Relaxed structures: F-43m LiAlSi(110) on Pm-3m CsBr(110)

1 cell of LiAlSi(110) on 1 of CsBr(110), with [1-10] along [001]; the film is strained by +2.2% and +2.2% in the plane and −0.7% along its normal. The learned potential PET-MAD placed the film on the substrate, for up to three pairs of terminations. DFT then relaxed up to 6 Å on each side of the interface, with the rest of the substrate held and the rest of the film rigid, and the same atoms of each slab alone.

The interface (11 Al, 6 Br, 6 Cs, 11 Li and 11 Si atoms), relaxed in r2SCAN+rVV10:
45
Lattice="4.2709 0 0 0 6.04 0 0 0 53.76" pbc="T T F"
Cs 0 3.019 7.196
Br 2.135 6.035 7.183
Cs 0.011 0.009 10.207
Br 2.127 3.018 10.2
Br 2.135 0 13.236
Cs 0 3.02 13.236
Cs 0 0 16.256
Br 2.135 3.02 16.256
Br 2.152 0.002 19.233
Cs 0.013 3.026 19.29
Cs 0.031 0.039 22.179
Br 2.167 3.006 22.373
Li 2.183 3.568 24.9
Si 0.052 5.204 25.614
Al 2.187 0.319 26.083
Si 2.188 2.28 27.603
Al 0.053 3.738 27.649
Li 0.053 0.783 27.752
Al 2.189 0.675 29.735
Li 2.189 3.722 29.732
Si 0.053 5.217 29.755
Li 0.055 0.718 31.818
Si 2.188 2.205 31.817
Al 0.053 3.715 31.817
Al 2.189 0.695 33.891
Li 2.191 3.738 33.892
Si 0.053 5.225 33.891
Li 0.055 0.718 35.967
Si 2.188 2.205 35.966
Al 0.053 3.715 35.966
Al 2.189 0.695 38.041
Li 2.191 3.738 38.042
Si 0.053 5.225 38.04
Li 0.055 0.718 40.116
Si 2.188 2.205 40.115
Al 0.053 3.715 40.115
Al 2.191 0.678 42.189
Li 2.19 3.738 42.17
Si 0.054 5.216 42.158
Li 0.056 0.771 44.182
Si 2.191 2.269 44.268
Al 0.057 3.768 44.286
Al 2.191 0.304 45.819
Si 0.055 5.228 46.342
Li 2.189 3.616 46.613

The strained slab of F-43m LiAlSi(110) alone (11 Al, 11 Li and 11 Si atoms), relaxed in r2SCAN+rVV10:
33
Lattice="4.2709 0 0 0 6.04 0 0 0 34.56" pbc="T T F"
Li 2.194 3.621 6.596
Si 0.059 5.216 6.882
Al 2.194 0.327 7.381
Si 2.194 2.265 8.951
Al 0.059 3.753 8.951
Li 0.059 0.773 9.063
Al 2.194 0.674 11.062
Li 2.194 3.727 11.065
Si 0.058 5.215 11.071
Li 0.059 0.714 13.134
Si 2.193 2.201 13.133
Al 0.057 3.712 13.133
Al 2.193 0.692 15.208
Li 2.195 3.734 15.209
Si 0.057 5.221 15.208
Li 0.059 0.714 17.284
Si 2.193 2.201 17.282
Al 0.057 3.712 17.282
Al 2.193 0.692 19.357
Li 2.195 3.734 19.358
Si 0.057 5.221 19.357
Li 0.059 0.714 21.433
Si 2.193 2.201 21.431
Al 0.057 3.712 21.432
Al 2.195 0.674 23.506
Li 2.194 3.735 23.487
Si 0.058 5.212 23.474
Li 0.06 0.767 25.498
Si 2.195 2.265 25.584
Al 0.061 3.765 25.602
Al 2.195 0.3 27.136
Si 0.059 5.224 27.659
Li 2.193 3.613 27.929
